Relaxed structures: Pmn21 Te2SO7(010) on I-43m Ca4Al6O13(100)

2 cells of Te2SO7(010) on 1 of Ca4Al6O13(100), with [001] along [001]; the film is strained by −0.4% and −4.5% in the plane and +1.8% along its normal. The learned potential PET-MAD placed the film on the substrate, for up to three pairs of terminations. DFT then relaxed up to 6 Å on each side of the interface, with the rest of the substrate held and the rest of the film rigid, and the same atoms of each slab alone.

The interface (30 Al, 20 Ca, 149 O, 12 S and 24 Te atoms), relaxed in r2SCAN+rVV10:
235
Lattice="8.7841 0 0 0 8.7841 0 0 0 60.48" pbc="T T F"
O 0.798 2.04 6.634
Ca 3.032 1.887 6.71
Al 0.293 3.564 7.204
O 1.289 4.854 7.636
O 4.991 1.2 7.73
Ca 7.353 1.173 7.833
O 7.483 3.464 7.792
O 5.714 5.687 8.292
O 3.197 3.094 8.457
Al 2.229 4.425 9.039
Al 6.621 4.373 9.013
Al 4.478 2.107 9.149
Al 4.611 6.43 9.306
O 8.444 0.33 9.481
O 3.149 5.717 9.807
O 5.654 3.172 9.89
O 1.282 3.696 10.335
O 7.582 5.138 10.27
O 3.624 1.178 10.371
O 5.221 7.58 10.393
Ca 1.317 1.418 10.48
Ca 7.533 7.421 10.499
Al 0.001 4.402 11.293
Al 4.389 8.777 11.384
Ca 5.776 3.036 12.152
Ca 2.992 5.713 12.157
O 8.02 3.184 12.294
O 0.766 5.644 12.271
O 3.183 7.943 12.339
O 5.582 0.815 12.356
O 1.229 1.229 12.742
O 7.555 7.555 12.742
Al 2.196 0 13.528
Al 6.588 0 13.528
Al 0 2.196 13.528
O 4.392 4.392 13.528
Al 0 6.588 13.528
O 7.555 1.229 14.316
O 1.229 7.555 14.316
O 3.163 0.787 14.758
O 0.787 3.163 14.758
O 7.997 5.621 14.758
O 5.621 7.997 14.758
Ca 3.043 3.043 14.878
Ca 5.742 5.742 14.878
Al 4.392 0 15.725
Al 0 4.392 15.725
Ca 7.434 1.349 16.571
Ca 1.349 7.434 16.571
O 5.179 1.229 16.691
O 7.555 3.605 16.691
O 1.229 5.179 16.691
O 3.605 7.555 16.691
O 3.163 3.163 17.134
O 5.621 5.621 17.134
O 0 0 17.921
Al 4.392 2.196 17.921
Al 2.196 4.392 17.921
Al 6.588 4.392 17.921
Al 4.392 6.588 17.921
O 5.621 3.163 18.707
O 3.163 5.621 18.707
O 3.605 1.229 19.15
O 1.229 3.605 19.15
O 7.555 5.179 19.15
O 5.179 7.555 19.15
Ca 1.349 1.349 19.27
Ca 7.434 7.434 19.27
Al 4.392 0 20.116
Al 0 4.392 20.116
Ca 5.742 3.043 20.963
Ca 3.043 5.742 20.963
O 5.621 0.787 21.083
O 7.997 3.163 21.083
O 0.787 5.621 21.083
O 3.163 7.997 21.083
O 1.229 1.229 21.526
O 7.555 7.555 21.526
Al 2.196 0 22.313
Al 6.588 0 22.313
Al 0 2.196 22.313
O 4.392 4.392 22.313
Al 0 6.588 22.313
O 7.555 1.229 23.1
O 1.229 7.555 23.1
O 3.192 0.797 23.506
O 0.78 3.185 23.531
O 5.604 7.929 23.499
O 8.034 5.66 23.583
Ca 3.018 3.03 23.695
Ca 5.803 5.69 23.69
Al 0.012 4.396 24.531
Al 4.378 8.727 24.458
Ca 1.219 7.395 25.328
Ca 7.416 1.424 25.378
O 7.491 3.695 25.442
O 3.537 7.505 25.417
O 5.131 1.097 25.507
O 1.219 5.118 25.562
O 3.129 3.13 25.965
O 5.636 5.683 26.04
O 0.339 0.345 26.357
Al 4.146 6.349 26.504
Al 4.31 2.071 26.712
Al 2.143 4.325 26.831
Al 6.587 4.39 26.787
O 5.649 3.022 27.32
O 3.071 5.622 27.56
Ca 1.441 1.2 28.02
O 1.248 3.422 28.017
O 3.77 1.242 28.167
O 7.487 4.826 28.201
Al 8.52 3.619 28.801
Ca 5.737 2.017 29.193
O 7.968 2.081 29.344
O 4.779 4.074 30.401
O 0.33 4.496 30.472
S 5.358 4.18 31.699
S 0.981 4.317 31.732
O 1.794 3.078 31.851
O 6.203 5.396 31.885
O 6.189 2.936 31.959
O 1.84 5.523 31.977
O 4.346 4.217 32.816
O 8.767 4.263 32.859
Te 2.909 2.494 33.774
Te 7.326 2.463 33.759
Te 2.929 5.985 33.792
Te 7.287 5.951 33.771
O 1.224 1.814 34.359
O 5.64 1.766 34.353
O 2.388 4.23 34.419
O 6.771 4.203 34.401
O 5.595 6.605 34.377
O 1.231 6.652 34.376
O 3.434 2.193 35.696
O 7.806 2.205 35.731
O 7.81 6.224 35.708
O 3.406 6.233 35.758
O 0.207 8.613 35.754
O 4.6 8.596 35.756
Te 0.724 1.602 36.321
Te 5.139 1.583 36.3
Te 0.728 6.838 36.32
Te 5.114 6.826 36.343
O 0.486 4.223 37.394
O 4.878 4.226 37.394
O 2.182 8.611 37.442
O 6.574 8.611 37.442
O 4.065 1.065 38.283
O 8.457 1.065 38.283
O 4.059 7.39 38.276
O 8.451 7.39 38.276
S 3.239 8.622 38.477
S 7.631 8.622 38.477
S 1.023 4.229 38.753
S 5.415 4.229 38.753
O 1.845 2.994 38.935
O 6.237 2.994 38.935
O 1.841 5.466 38.931
O 6.233 5.466 38.931
O 4.352 4.23 39.78
O 8.744 4.23 39.78
O 2.684 8.615 39.829
O 7.076 8.615 39.829
Te 2.922 2.449 40.876
Te 7.314 2.449 40.876
Te 2.924 6.007 40.878
Te 7.316 6.007 40.878
O 1.159 1.889 41.434
O 5.551 1.889 41.434
O 2.386 4.229 41.42
O 6.778 4.229 41.42
O 1.16 6.566 41.434
O 5.552 6.566 41.434
O 3.36 2.171 42.816
O 7.752 2.171 42.816
O 3.358 6.282 42.819
O 7.75 6.282 42.819
O 0.184 8.62 42.848
O 4.576 8.62 42.848
Te 0.73 1.615 43.379
Te 5.122 1.615 43.379
Te 0.729 6.841 43.379
Te 5.121 6.841 43.379
O 0.472 4.23 44.452
O 4.864 4.23 44.452
O 2.182 8.611 44.494
O 6.574 8.611 44.494
O 4.065 1.065 45.335
O 8.457 1.065 45.335
O 4.059 7.39 45.328
O 8.451 7.39 45.328
S 3.239 8.622 45.529
S 7.631 8.622 45.529
S 1.023 4.229 45.805
S 5.415 4.229 45.805
O 1.845 2.994 45.987
O 6.237 2.994 45.987
O 1.841 5.466 45.983
O 6.233 5.466 45.983
O 4.352 4.23 46.832
O 8.744 4.23 46.832
O 2.684 8.615 46.881
O 7.076 8.615 46.881
Te 2.896 2.453 47.948
Te 7.288 2.453 47.948
Te 2.894 6.007 47.941
Te 7.286 6.007 47.941
O 1.198 1.829 48.545
O 5.59 1.829 48.545
O 2.348 4.23 48.5
O 6.74 4.23 48.5
O 1.195 6.627 48.54
O 5.587 6.627 48.54
O 3.4 2.266 49.911
O 7.792 2.266 49.911
O 3.399 6.191 49.907
O 7.791 6.191 49.907
O 0.146 8.621 49.866
O 4.538 8.621 49.866
Te 0.692 1.574 50.516
Te 5.084 1.574 50.516
Te 0.69 6.882 50.511
Te 5.082 6.882 50.511
O 2.138 8.62 51.44
O 6.53 8.62 51.44
O 3.988 1.064 52.335
O 8.38 1.064 52.335
O 3.988 7.392 52.331
O 8.38 7.392 52.331
S 3.142 8.619 52.568
S 7.534 8.619 52.568
O 2.564 8.619 53.86
O 6.956 8.619 53.86

The strained slab of Pmn21 Te2SO7(010) alone (84 O, 12 S and 24 Te atoms), relaxed in r2SCAN+rVV10:
120
Lattice="8.7841 0 0 0 8.7841 0 0 0 38.4" pbc="T T F"
O 0.352 4.211 7.51
O 4.742 4.21 7.511
S 0.959 4.215 8.788
S 5.349 4.215 8.789
O 1.809 2.991 9.019
O 6.198 2.99 9.02
O 1.807 5.439 9.018
O 6.198 5.439 9.019
O 4.355 4.215 9.938
O 8.749 4.216 9.939
Te 2.915 2.486 10.836
Te 7.307 2.487 10.836
Te 2.903 5.948 10.842
Te 7.297 5.948 10.842
O 1.236 1.793 11.436
O 5.628 1.793 11.434
O 1.221 6.63 11.435
O 5.614 6.63 11.435
O 2.38 4.215 11.492
O 6.772 4.215 11.492
O 3.424 2.216 12.787
O 7.818 2.215 12.787
O 3.415 6.221 12.79
O 7.807 6.221 12.79
O 0.198 8.609 12.823
O 4.591 8.608 12.822
Te 0.73 1.594 13.384
Te 5.121 1.595 13.383
Te 0.719 6.837 13.39
Te 5.112 6.837 13.389
O 0.478 4.216 14.462
O 4.87 4.217 14.462
O 2.179 8.604 14.508
O 6.571 8.604 14.508
O 4.062 1.058 15.349
O 8.454 1.058 15.349
O 4.055 7.383 15.342
O 8.447 7.383 15.342
S 3.236 8.614 15.543
S 7.628 8.614 15.543
S 1.02 4.221 15.819
S 5.412 4.221 15.819
O 1.841 2.987 16.001
O 6.233 2.987 16.001
O 1.838 5.458 15.997
O 6.23 5.458 15.997
O 4.349 4.223 16.846
O 8.741 4.223 16.846
O 2.681 8.608 16.895
O 7.073 8.608 16.895
Te 2.919 2.442 17.942
Te 7.311 2.442 17.942
Te 2.921 6 17.944
Te 7.313 6 17.944
O 1.155 1.882 18.5
O 5.547 1.882 18.5
O 2.383 4.221 18.486
O 6.775 4.221 18.486
O 1.157 6.559 18.5
O 5.549 6.559 18.5
O 3.357 2.164 19.882
O 7.749 2.164 19.882
O 3.355 6.274 19.885
O 7.747 6.274 19.885
O 0.181 8.613 19.915
O 4.573 8.613 19.915
Te 0.727 1.608 20.445
Te 5.119 1.608 20.445
Te 0.726 6.834 20.445
Te 5.118 6.834 20.445
O 0.468 4.223 21.518
O 4.86 4.223 21.518
O 2.179 8.604 21.56
O 6.571 8.604 21.56
O 4.062 1.058 22.401
O 8.454 1.058 22.401
O 4.055 7.383 22.394
O 8.447 7.383 22.394
S 3.236 8.614 22.595
S 7.628 8.614 22.595
S 1.02 4.221 22.871
S 5.412 4.221 22.871
O 1.838 5.458 23.049
O 6.23 5.458 23.049
O 1.841 2.987 23.053
O 6.233 2.987 23.053
O 4.349 4.223 23.898
O 8.741 4.223 23.898
O 2.681 8.608 23.947
O 7.073 8.608 23.947
Te 2.893 2.446 25.014
Te 7.285 2.446 25.014
Te 2.891 6 25.008
Te 7.283 6 25.008
O 1.194 1.822 25.611
O 5.586 1.822 25.611
O 2.344 4.223 25.566
O 6.736 4.223 25.566
O 1.191 6.62 25.606
O 5.583 6.62 25.606
O 0.142 8.614 26.932
O 4.534 8.614 26.932
O 3.397 2.259 26.977
O 7.789 2.259 26.977
O 3.396 6.184 26.973
O 7.788 6.184 26.973
Te 0.689 1.567 27.582
Te 5.08 1.567 27.582
Te 0.687 6.874 27.577
Te 5.079 6.874 27.577
O 2.135 8.613 28.506
O 6.527 8.613 28.506
O 3.984 1.057 29.401
O 8.376 1.057 29.401
O 3.984 7.384 29.397
O 8.376 7.384 29.397
S 3.139 8.612 29.634
S 7.531 8.612 29.634
O 2.561 8.612 30.926
O 6.953 8.612 30.926
